Relaxed structures: In0.375Ga0.625As0.8125Sb0.1875/In0.125Al0.6875Ga0.1875As0.4375Sb0.5625 on InP(001)

Each layer is strained to the substrate's lattice, and an alloy is one quasirandom cell.

A superlattice of the two layers (Al16As30Ga20In12Sb18), relaxed in r2SCAN:
96
Lattice="8.3226 0 0 0 8.3226 0 0 0 35.9557" pbc="T T T"
Ga 8.293 4.103 0.691
Ga 4.193 4.213 0.688
Ga 4.184 8.292 0.703
In 8.308 0.068 0.789
As 2.08 4.07 2.01
As 6.244 4.084 2.097
As 2.208 0.105 2.182
As 6.12 0.108 2.225
In 2.042 6.187 3.538
Ga 6.183 2.136 3.634
Ga 2.145 2.155 3.58
In 6.291 6.222 3.615
As 0.023 2.117 4.897
As 4.141 2.226 5.103
As 0.034 6.227 5.164
Sb 4.137 6.135 5.295
In 0.086 0.091 6.562
In 4.059 0.153 6.71
In 0.006 4.084 6.657
Ga 4.155 4.042 6.798
As 2.144 4.097 8.215
As 6.178 4.088 8.217
As 2.023 0.033 8.326
Sb 6.284 0.022 8.314
Ga 2.026 6.19 9.591
Ga 2.086 2.104 9.676
Ga 6.301 6.091 9.666
Ga 6.227 2.183 9.761
As 0.021 2.204 11.014
As 4.134 2.092 11.11
As 0.023 6.096 11.058
Sb 4.141 6.231 11.171
In 0.011 0.034 12.463
Ga 0.034 4.095 12.537
Ga 4.149 0.136 12.612
Ga 4.126 4.029 12.603
As 6.252 4.025 13.887
As 2.131 0.13 14.033
As 6.189 0.137 13.977
As 2.068 4.031 13.975
In 6.255 6.217 15.317
In 2.042 6.222 15.416
Ga 2.076 2.105 15.524
Ga 6.249 2.109 15.45
As 4.201 2.098 16.913
As 8.288 2.157 16.876
As 8.269 6.141 16.95
Sb 4.191 6.244 17.107
Al 8.216 4.147 18.358
In 8.246 8.315 18.396
Ga 4.233 0.149 18.456
Al 4.27 4.016 18.466
Sb 2.065 4.133 19.901
As 6.261 4.145 19.896
Sb 2.157 0.022 20.044
As 6.154 0.008 19.973
Al 6.243 2.088 21.282
Al 6.152 6.227 21.327
Ga 2.198 6.186 21.532
Al 2.055 2.133 21.571
As 4.242 6.199 22.923
Sb 8.284 6.216 22.942
Sb 4.244 2.112 22.981
Sb 8.214 2.113 23.015
Ga 4.219 8.205 24.377
Al 4.298 4.283 24.484
Al 8.3 8.312 24.522
Al 8.169 4.18 24.632
Sb 2.147 0.042 25.991
Sb 2.127 4.118 25.972
As 6.174 4.214 26.083
Sb 6.205 8.282 26.08
Al 6.123 2.189 27.503
Al 2.251 2.096 27.634
Al 6.207 6.143 27.619
In 2.091 6.227 27.74
Sb 8.301 2.181 29.013
As 4.24 2.101 29.102
As 8.162 6.123 29.087
As 4.302 6.235 29.157
Al 4.276 4.173 30.504
Ga 4.278 8.32 30.509
Al 8.186 4.262 30.644
In 8.182 8.231 30.606
Sb 2.125 4.239 32.029
As 6.171 4.206 32.074
Sb 2.193 8.265 32.098
As 6.092 8.294 32.164
Al 6.175 2.108 33.398
Al 2.121 2.114 33.54
Al 6.096 6.228 33.571
Ga 2.242 6.224 33.745
Sb 8.272 2.141 34.953
Sb 4.194 2.095 35.112
Sb 8.297 6.189 35.081
As 4.219 6.245 35.222
